Relaxed surfaces of CoGa2O4 (Imma)

Miller indices refer to the conventional cell with roughly a = 5.9 Å, b = 5.9 Å, c = 8.3 Å. A slab's termination, or an adsorbate's site, needn't be the most stable one. Unless it was free, the lattice is the bulk crystal's, which may come from another functional.

A (001) slab (8 Co, 16 Ga and 32 O atoms), relaxed in r2SCAN:
56
Lattice="5.7712 0 0 0 5.9253 0 0 0 30.7443" pbc="T T F"
O 3.029 3.024 6.831
O 5.627 3.007 6.831
Ga 1.443 3.016 7.473
Ga 4.328 3.016 8.046
O 1.444 1.591 8.969
O 1.442 4.441 8.969
Co 0.075 0.054 9.068
Co 2.81 0.052 9.068
O 4.328 1.447 9.196
O 4.329 4.585 9.196
Ga 1.443 3.016 10.208
O 2.95 0.054 11.178
O 5.706 0.054 11.178
Ga 4.328 1.518 11.152
O 3.001 3.017 11.206
O 5.655 3.016 11.206
Ga 4.329 4.514 11.153
Ga 1.443 0.054 12.32
O 4.328 1.552 13.138
O 4.328 4.48 13.138
Co 2.906 3.016 13.294
Co 5.751 3.016 13.293
O 1.443 1.572 13.404
O 1.443 4.461 13.404
Ga 4.328 0.054 14.239
O 0.085 0.054 15.353
O 2.801 0.054 15.353
Ga 1.443 1.535 15.372
O 0.085 3.016 15.391
O 2.801 3.016 15.391
Ga 1.443 4.498 15.372
Ga 4.328 3.016 16.506
O 1.443 1.498 17.34
O 1.443 4.534 17.34
Co 2.906 0.054 17.451
Co 5.751 0.053 17.451
O 4.328 1.518 17.606
O 4.328 4.515 17.606
Ga 1.443 3.016 18.424
O 3.001 0.054 19.538
O 5.655 0.053 19.538
Ga 4.329 1.552 19.592
O 2.95 3.016 19.566
O 5.706 3.017 19.566
Ga 4.328 4.481 19.592
Ga 1.443 0.054 20.536
O 4.329 1.622 21.548
O 4.328 4.41 21.548
Co 0.075 3.017 21.677
Co 2.81 3.015 21.677
O 1.442 1.478 21.775
O 1.444 4.554 21.775
Ga 4.328 0.053 22.698
Ga 1.443 0.053 23.271
O 5.627 0.045 23.913
O 3.029 0.062 23.913

A (001) slab (8 Co, 16 Ga and 32 O atoms), relaxed in r2SCAN with the first 25 atoms held:
56
Lattice="5.7712 0 0 0 5.9253 0 0 0 29.9031" pbc="T T F"
Co 0 0 11.316
Co 2.886 0 11.316
O 4.328 1.45 11.441
O 4.328 4.475 11.441
Ga 1.443 2.963 12.282
O 2.971 0 13.421
O 5.685 0 13.421
Ga 4.328 1.481 13.407
O 2.971 2.963 13.392
O 5.685 2.963 13.392
Ga 4.328 4.444 13.407
Ga 1.443 0 14.531
O 4.328 1.512 15.372
O 4.328 4.413 15.372
Co 0 2.963 15.497
Co 2.886 2.963 15.497
O 1.443 1.512 15.622
O 1.443 4.413 15.622
Ga 4.328 0 16.463
O 0.086 0 17.573
O 2.8 0 17.573
Ga 1.443 1.481 17.588
O 0.086 2.963 17.602
O 2.8 2.963 17.602
Ga 1.443 4.444 17.588
O 4.328 1.668 7.14
O 4.328 4.257 7.14
Co 2.907 2.963 7.246
Co 5.75 2.963 7.246
O 1.442 1.759 7.294
O 1.442 4.167 7.294
Ga 4.329 0 8.036
O 0.097 0 9.172
O 2.789 0 9.172
Ga 1.443 1.473 9.22
Ga 1.443 4.452 9.22
O 0.086 2.963 9.307
O 2.799 2.963 9.307
Ga 4.328 2.963 10.366
O 1.443 1.438 11.204
O 1.443 4.487 11.204
Ga 4.328 2.963 18.667
O 1.443 1.467 19.584
O 1.443 4.459 19.584
Co 0.026 0 19.698
Co 2.86 0 19.699
O 4.328 1.441 19.719
O 4.328 4.484 19.719
Ga 1.443 2.963 20.73
Ga 4.328 1.511 21.628
Ga 4.328 4.415 21.628
O 3.054 0 21.827
O 5.602 0 21.827
O 3.017 2.963 21.795
O 5.639 2.963 21.795
Ga 1.443 0 23.142

A (110) slab (12 Co, 24 Ga and 48 O atoms), relaxed in r2SCAN:
84
Lattice="8.2714 0 0 0 8.3621 0 0 0 26.4228" pbc="T T F"
O 4.087 0.276 7.525
Ga 2.512 7.845 7.785
O 0.587 8.134 7.785
O 4.164 4.036 7.938
O 2.218 2.113 8.036
Co 2.14 4.125 8.027
O 0.231 4.492 7.992
Ga 4.151 2.168 8.133
O 6.352 6.377 8.054
Co 6.009 8.262 8.063
O 6.016 1.808 8.171
O 2.249 6.126 8.191
Ga 8.239 6.29 8.2
Ga 5.257 5.133 8.945
Ga 1.049 1.144 9.054
O 2.293 8.246 9.915
Ga 6.287 2.085 10.035
Co 0.088 4.182 9.971
O 6.308 0.055 10.104
O 4.273 2.057 10.136
O 6.327 4.049 10.066
O 2.154 4.251 10.144
O 0.229 6.339 10.122
Co 4.307 0.014 10.187
O 8.261 2.085 10.175
Ga 2.233 6.166 10.15
O 4.232 6.263 10.185
Ga 3.23 3.189 11.197
Ga 7.389 7.383 11.193
O 6.415 2.054 12.098
O 0.127 4.045 12.128
Co 6.368 4.17 12.13
O 2.308 6.259 12.122
Co 2.243 8.345 12.15
O 0.219 0.124 12.201
Ga 0.136 2.09 12.182
O 2.149 2.06 12.245
O 4.334 4.286 12.218
Ga 4.334 6.241 12.176
O 4.276 8.213 12.201
O 6.328 6.266 12.259
Ga 5.382 0.958 13.234
Ga 1.203 5.139 13.189
O 2.251 0.105 14.205
O 0.256 2.085 14.164
Ga 2.251 2.06 14.247
O 2.309 4.032 14.222
O 6.366 4.305 14.222
O 4.436 6.241 14.178
Ga 6.449 6.271 14.241
O 4.277 2.078 14.301
Co 4.342 4.164 14.273
O 0.17 6.235 14.325
O 6.458 8.226 14.295
Co 0.217 8.351 14.293
Ga 7.467 3.202 15.23
Ga 3.355 7.37 15.226
O 2.353 2.082 16.237
Co 2.278 4.195 16.236
O 6.595 6.266 16.248
O 4.431 0.07 16.279
Ga 4.352 1.985 16.272
O 6.356 2.158 16.301
O 0.277 4.236 16.319
O 2.312 6.238 16.287
Ga 0.298 6.266 16.388
O 0.257 8.23 16.357
Co 6.497 0.001 16.452
O 4.292 4.064 16.508
Ga 5.536 5.325 17.369
Ga 1.328 0.952 17.478
O 4.336 1.945 18.231
Ga 6.617 2.109 18.223
O 0.569 5.989 18.252
Ga 2.434 6.349 18.289
O 6.354 0.311 18.431
O 0.233 2.196 18.368
Co 0.576 4.081 18.36
O 4.366 6.294 18.387
Co 4.445 8.306 18.396
O 2.42 8.217 18.485
Ga 4.073 3.664 18.638
O 5.998 3.952 18.638
O 2.498 4.457 18.898

A (211) slab (20 Co, 40 Ga and 80 O atoms), relaxed in r2SCAN:
140
Lattice="10.1603 0 0 3.604 11.1961 0 0 0 26.5888" pbc="T T F"
Co 1.916 2.599 7.294
O 4.723 6.169 7.521
O 5.377 9.213 7.515
O 2.707 0.874 7.57
O 3.596 3.397 7.623
O 8.706 3.358 7.641
O 7.984 0.599 7.748
O 9.879 6.244 7.711
O 10.465 8.992 7.727
Co 10.276 4.508 8.239
Ga 5.631 7.575 8.18
Ga 8.815 9.407 8.243
Ga 4.212 1.732 8.338
Ga 7.09 3.819 8.271
Co 12.163 10.036 8.261
Ga 9.299 1.7 8.404
Ga 11.218 7.335 8.385
Ga 3.723 5.056 8.529
Ga 5.455 10.675 8.535
O 7.63 8.119 8.727
O 5.935 2.499 8.767
O 10.984 2.67 8.823
O 2.662 8.232 8.791
O 1.916 5.497 8.945
O 8.648 11.145 8.863
O 0.087 0.015 8.964
O 6.996 5.432 9.012
Co 8.676 6.466 9.345
Co 6.894 0.804 9.41
O 3.526 1.841 10.148
O 5.292 7.454 10.095
O 8.623 1.868 10.212
O 4.568 4.71 10.207
O 9.618 4.749 10.179
O 10.418 7.436 10.191
O 6.352 10.359 10.195
O 11.409 10.356 10.2
Ga 3.503 7.982 10.422
Ga 1.746 2.374 10.487
Ga 6.148 5.721 10.747
Co 7.02 8.488 10.725
Ga 4.329 0.111 10.811
Ga 9.415 0.099 10.794
Co 5.246 2.891 10.791
Ga 11.224 5.682 10.763
Ga 8.709 3.478 11.187
Ga 10.512 9.04 11.164
O 5.951 1.063 11.306
O 7.753 6.69 11.297
O 0.868 1.044 11.414
O 1.822 3.962 11.45
O 2.665 6.633 11.392
O 3.612 9.569 11.441
O 8.715 9.573 11.417
O 6.916 3.962 11.471
Co 3.618 4.918 12.003
Co 5.409 10.505 12.007
O 8.633 0.266 12.639
O 5.39 5.889 12.621
O 10.435 5.857 12.622
O 3.58 0.279 12.653
O 4.527 3.196 12.692
O 6.339 8.805 12.677
O 9.61 3.179 12.773
O 11.405 8.776 12.764
Ga 6.849 0.805 12.946
Ga 8.651 6.404 12.909
Co 10.322 1.344 13.31
Ga 6.144 4.141 13.294
Ga 11.224 4.141 13.294
Co 12.125 6.937 13.279
Ga 7.946 9.739 13.294
Ga 13.026 9.739 13.294
Ga 5.438 7.476 13.643
Ga 3.636 1.877 13.679
O 2.677 5.102 13.816
O 4.487 10.701 13.825
O 7.761 5.085 13.897
O 8.707 8.002 13.936
O 9.553 10.672 13.912
O 1.853 2.424 13.967
O 6.898 2.392 13.968
O 3.654 8.015 13.95
Co 8.67 3.363 14.585
Co 10.483 8.972 14.581
O 5.371 4.319 15.118
O 10.466 4.32 15.139
O 12.279 9.909 15.148
O 9.623 1.648 15.197
O 11.42 7.237 15.175
O 7.177 9.905 15.172
O 4.534 1.591 15.292
O 6.336 7.218 15.283
Ga 3.579 4.803 15.402
Ga 5.38 10.437 15.425
Ga 1.063 2.599 15.826
Ga 6.14 2.561 15.842
Co 7.041 5.39 15.798
Ga 2.873 8.183 15.795
Ga 7.958 8.17 15.778
Co 8.872 10.989 15.863
Ga 10.541 5.907 16.102
Ga 8.784 0.299 16.167
O 1.87 0.845 16.398
O 2.67 3.533 16.41
O 7.719 3.572 16.382
O 3.664 6.413 16.377
O 8.762 6.44 16.441
O 4.482 9.122 16.389
O 9.54 9.118 16.394
O 6.996 0.827 16.494
Co 3.612 1.815 17.243
Co 5.394 7.477 17.179
O 5.292 2.849 17.577
O 10.371 2.784 17.644
O 12.201 8.267 17.625
O 7.244 8.333 17.726
O 9.626 0.049 17.798
O 11.464 5.611 17.765
O 6.353 5.782 17.822
O 4.658 0.162 17.862
Ga 8.564 3.225 18.059
Ga 10.436 8.802 18.054
Ga 1.069 0.947 18.204
Ga 2.989 6.581 18.185
Ga 5.198 4.462 18.318
Ga 8.076 6.549 18.251
Co 3.728 9.442 18.328
Ga 7.077 10.07 18.345
Ga 6.657 0.706 18.408
Co 2.011 3.774 18.351
O 4.303 7.682 18.841
O 2.409 2.037 18.877
O 3.582 4.923 18.947
O 5.427 10.485 18.862
O 8.692 4.884 18.965
O 9.581 7.407 19.019
O 7.565 2.112 19.068
O 10.515 10.265 19.074
Co 10.372 5.682 19.295

A (121) slab (20 Co, 40 Ga and 80 O atoms), relaxed in r2SCAN:
140
Lattice="10.2486 0 0 -3.3971 11.2606 0 0 0 26.4091" pbc="T T F"
Ga 5.991 3.489 7.159
O 7.588 2.528 7.516
O 6.206 8.039 7.509
O 2.728 2.339 7.632
O 6.834 5.106 7.588
O 1.077 7.974 7.603
O 5.249 10.985 7.557
O 1.884 5.286 7.868
O 0.183 10.879 7.866
Co 6.321 9.695 8.08
Co 8.442 4.134 8.209
Co 3.393 4.166 8.152
Co 1.78 9.773 8.249
Ga 1.16 1.828 8.348
Ga -0.487 7.505 8.32
Ga 4.176 1.307 8.401
Ga 2.548 7.002 8.398
Ga 7.658 0.932 8.46
Ga 6.002 6.509 8.451
O 5.896 0.397 8.748
O 4.227 5.983 8.715
O 0.895 0.105 8.836
O -0.761 5.775 8.838
O 3.345 8.653 8.848
O 5.061 3.037 8.858
O -0.01 3.139 8.891
O -1.679 8.74 8.919
Ga -0.841 10.45 9.399
Ga 0.904 4.86 9.454
O 6.067 9.43 10.048
O 3.339 0.994 10.133
O 7.804 3.808 10.123
O 2.505 3.877 10.084
O 1.654 6.618 10.132
O 0.782 9.514 10.1
O 8.531 1.12 10.185
O 6.848 6.711 10.182
Ga 4.289 8.89 10.4
Ga 6.038 3.281 10.467
Ga 9.377 2.817 10.75
Co 3.448 5.59 10.679
Co 8.551 5.612 10.724
Ga 7.674 8.44 10.688
Co 1.724 11.221 10.689
Co 6.828 11.23 10.685
Ga 2.506 2.341 11.115
Ga 0.806 7.967 11.111
O -1.711 10.145 11.237
O 0.724 1.802 11.285
O 0.018 4.521 11.256
O -0.972 7.426 11.304
O 6.044 1.667 11.382
O 5.139 4.619 11.419
O 4.351 7.294 11.374
O 3.439 10.247 11.41
Ga 7.683 0.727 11.924
Ga 5.989 6.367 11.928
O 8.522 2.483 12.53
O 6.821 8.12 12.49
O 5.918 11.044 12.529
O 2.692 5.286 12.597
O 7.613 5.413 12.55
O 0.986 10.917 12.601
O 3.416 2.573 12.716
O 1.717 8.197 12.713
Ga 0.927 4.776 12.912
Ga -0.786 10.397 12.873
Co 0 1.479 13.205
Co 5.124 1.479 13.205
Ga 4.275 4.298 13.214
Co -1.699 7.109 13.205
Co 3.426 7.109 13.205
Ga 2.576 9.92 13.195
Ga 7.638 3.822 13.536
Ga 5.924 9.442 13.497
O 6.833 0.384 13.693
O 5.134 6.022 13.697
O 5.865 3.301 13.808
O 4.159 8.932 13.812
O 1.726 0.475 13.88
O 0.934 3.174 13.88
O 0.031 6.098 13.919
O -0.762 8.806 13.859
Ga 2.565 2.231 14.485
Ga 0.862 7.851 14.481
O 4.205 1.291 15.027
O 3.413 3.971 14.999
O 2.5 6.924 15.035
O 1.712 9.6 14.99
O 9.525 1.155 15.125
O 7.823 6.793 15.105
O 8.563 4.073 15.172
O 6.834 9.697 15.154
Ga 7.743 0.616 15.294
Ga 6.045 6.251 15.298
Ga 0.871 0.14 15.659
Co 0.024 2.989 15.724
Co 5.127 2.998 15.72
Ga -0.823 5.779 15.722
Co -1.699 8.607 15.685
Co 3.404 8.628 15.73
Ga 0.813 10.937 15.942
Ga 2.562 5.328 16.009
O 1.717 1.838 16.224
O 0.003 7.508 16.227
O 6.909 1.964 16.276
O 6.069 4.704 16.309
O 5.197 7.601 16.277
O 4.346 10.341 16.325
O -0.952 10.411 16.286
O 0.785 4.788 16.361
Ga 7.693 3.769 17.01
Ga 5.948 9.358 16.955
O 8.53 5.479 17.49
O 6.861 11.079 17.518
O 9.354 2.853 17.573
O 3.506 5.566 17.562
O 7.613 8.443 17.572
O 1.791 11.181 17.551
O 4.353 2.561 17.661
O 2.625 8.236 17.694
Ga 2.591 2.026 17.949
Ga 6.072 1.65 18.008
Ga 4.304 7.217 18.011
Ga 0.849 7.71 17.958
Ga 9.089 1.13 18.061
Ga 7.339 6.713 18.089
Co 5.072 4.445 18.16
Co -1.591 10.085 18.2
Co 0.531 4.524 18.329
Co 3.459 10.053 18.257
O 6.668 3.34 18.543
O 4.967 8.932 18.541
O 7.52 0.619 18.777
O 5.774 6.245 18.806
O 0.017 9.113 18.822
O 2.661 0.43 18.893
O 1.602 3.233 18.852
O 0.645 6.18 18.9
Ga 0.861 10.729 19.25
